Relaxed surfaces of Sc6Ge7Br (Pmmn)

Miller indices refer to the conventional cell with roughly a = 3.9 Å, b = 3.8 Å, c = 37.7 Å. A slab's termination, or an adsorbate's site, needn't be the most stable one. Unless it was free, the lattice is the bulk crystal's, which may come from another functional.

A (012) slab (6 Br, 42 Ge and 36 Sc atoms), relaxed in r2SCAN+rVV10 with the first 32 atoms held:
84
Lattice="3.992 0 0 0 38.4089 0 0 0 26.0184" pbc="T T F"
Ge 0.998 23.529 11.093
Sc 2.994 33.24 11.115
Sc 0.998 5.169 11.26
Ge 2.994 14.88 11.281
Sc 2.994 25.661 11.514
Ge 0.998 35.435 11.548
Ge 0.998 7.877 11.794
Br 0.998 17.677 11.833
Ge 2.994 28.399 12.053
Ge 2.994 38.276 12.108
Sc 2.994 10.109 12.234
Sc 0.998 1.971 12.522
Sc 0.998 30.636 12.494
Sc 2.994 22.288 12.741
Ge 2.994 12.808 12.765
Ge 2.994 4.338 12.989
Ge 0.998 33.353 13.03
Sc 0.998 15.403 13.277
Ge 0.998 24.883 13.253
Sc 2.994 7.055 13.524
Sc 2.994 35.72 13.496
Sc 0.998 27.582 13.785
Ge 0.998 37.824 13.911
Ge 0.998 9.292 13.965
Br 2.994 20.013 14.186
Ge 2.994 29.814 14.225
Ge 2.994 2.256 14.471
Sc 0.998 12.03 14.505
Ge 0.998 22.811 14.737
Sc 2.994 32.522 14.758
Sc 0.998 4.451 14.903
Ge 2.994 14.162 14.925
Ge 0.998 24.501 7.42
Sc 2.994 26.415 7.89
Ge 0.998 37.711 7.889
Sc 0.998 6.252 7.955
Ge 0.998 9.007 8.02
Ge 2.994 0.828 8.22
Ge 2.994 29.427 8.264
Br 2.994 17.415 8.523
Sc 2.994 10.924 8.606
Sc 0.998 31.375 8.808
Sc 0.998 2.686 8.99
Ge 2.994 13.727 9.036
Ge 2.994 4.97 9.109
Sc 2.994 23.301 9.147
Ge 0.998 34.237 9.309
Ge 0.998 25.637 9.611
Sc 0.998 16.049 9.681
Sc 2.994 36.42 9.824
Sc 2.994 7.851 9.859
Sc 0.998 28.363 10.086
Ge 0.998 10.044 10.292
Br 2.994 20.869 10.294
Ge 0.998 0.156 10.37
Ge 2.994 30.532 10.515
Ge 2.994 2.988 10.82
Sc 0.998 12.787 10.844
Sc 2.994 24.903 15.174
Ge 0.998 34.703 15.199
Ge 0.998 7.159 15.504
Ge 2.994 37.535 15.648
Br 0.998 16.822 15.724
Ge 2.994 27.647 15.727
Sc 2.994 9.328 15.932
Sc 0.998 1.271 16.194
Sc 0.998 29.84 16.16
Sc 2.994 21.642 16.338
Ge 2.994 12.054 16.408
Ge 2.994 3.454 16.709
Sc 0.998 14.389 16.871
Ge 0.998 32.721 16.909
Ge 0.998 23.964 16.982
Sc 2.994 35.005 17.029
Sc 2.994 6.315 17.21
Sc 0.998 26.767 17.412
Br 0.998 20.276 17.496
Ge 0.998 8.263 17.755
Ge 0.998 36.862 17.799
Ge 2.994 28.684 17.998
Sc 0.998 11.275 18.128
Sc 2.994 31.439 18.064
Ge 2.994 38.389 18.129
Ge 2.994 13.19 18.599
